Relaxed surfaces of AgTbTe2 (P-421m)

Miller indices refer to the conventional cell with roughly a = 7.2 Å, c = 4.7 Å. A slab's termination, or an adsorbate's site, needn't be the most stable one. Unless it was free, the lattice is the bulk crystal's, which may come from another functional.

A (001) slab with H added as an adsorbate (4 Ag, 1 H, 4 Tb and 8 Te atoms), relaxed in PBEsol with the first 8 atoms held:
17
Lattice="6.9265 0 0 0 6.9265 0 0 0 22.9261" pbc="T T F"
Te 5.418 1.955 6.379
Te 1.508 4.972 6.379
Tb 3.463 0 7.403
Ag 0 0 7.867
Ag 3.463 3.463 7.867
Tb 0 3.463 8.473
Te 1.989 1.474 9.396
Te 4.937 5.452 9.396
Te 1.697 4.822 10.675
Te 5.383 2.05 11.227
Tb 3.12 0.119 12.086
Ag 3.455 3.624 12.559
Ag 6.777 0.347 12.894
Tb 0.036 3.939 12.903
H 1.079 6.028 13.055
Te 4.76 5.577 14.096
Te 1.868 1.98 14.166

A (001) slab with H added as an adsorbate (4 Ag, 1 H, 4 Tb and 8 Te atoms, net moment 1 μB), relaxed in PBEsol with the first 8 atoms held:
17
Lattice="6.9265 0 0 0 6.9265 0 0 0 22.9261" pbc="T T F"
Te 5.418 1.955 6.379
Te 1.508 4.972 6.379
Tb 3.463 0 7.403
Ag 0 0 7.867
Ag 3.463 3.463 7.867
Tb 0 3.463 8.473
Te 1.989 1.474 9.396
Te 4.937 5.452 9.396
Te 5.465 2.013 11.059
Te 1.453 4.927 11.058
Tb 3.436 0.03 11.874
Ag 3.472 3.484 12.586
Ag 6.907 6.921 12.584
Tb 0.029 3.439 13.12
Te 2.006 1.459 14.044
Te 4.932 5.46 14.094
H 6.299 4.125 15.013

A (001) slab with H added as an adsorbate (4 Ag, 1 H, 4 Tb and 8 Te atoms), relaxed in PBEsol with the first 8 atoms held:
17
Lattice="6.9265 0 0 0 6.9265 0 0 0 22.9261" pbc="T T F"
Te 5.418 1.955 6.379
Te 1.508 4.972 6.379
Tb 3.463 0 7.403
Ag 0 0 7.867
Ag 3.463 3.463 7.867
Tb 0 3.463 8.473
Te 1.989 1.474 9.396
Te 4.937 5.452 9.396
Te 5.492 2.004 11.032
Te 1.434 4.914 11.04
Tb 3.479 6.918 11.799
Ag 3.519 3.532 12.433
Ag 6.868 6.879 12.518
Tb 6.89 3.483 13.069
Te 1.947 1.432 14.011
Te 4.926 5.44 14.045
H 2.02 0.914 15.662

A (001) slab (4 Ag, 4 Tb and 8 Te atoms), relaxed in PBEsol with the first 8 atoms held:
16
Lattice="6.9265 0 0 0 6.9265 0 0 0 22.9261" pbc="T T F"
Te 5.418 1.955 6.379
Te 1.508 4.972 6.379
Tb 3.463 0 7.403
Ag 0 0 7.867
Ag 3.463 3.463 7.867
Tb 0 3.463 8.473
Te 1.989 1.474 9.396
Te 4.937 5.452 9.396
Te 5.459 1.98 11.029
Te 1.47 4.927 11.034
Tb 3.451 0.004 11.945
Ag 3.476 3.449 12.57
Ag 0.004 6.916 12.556
Tb 6.923 3.46 13.028
Te 1.959 1.51 14.049
Te 4.963 5.421 14.042
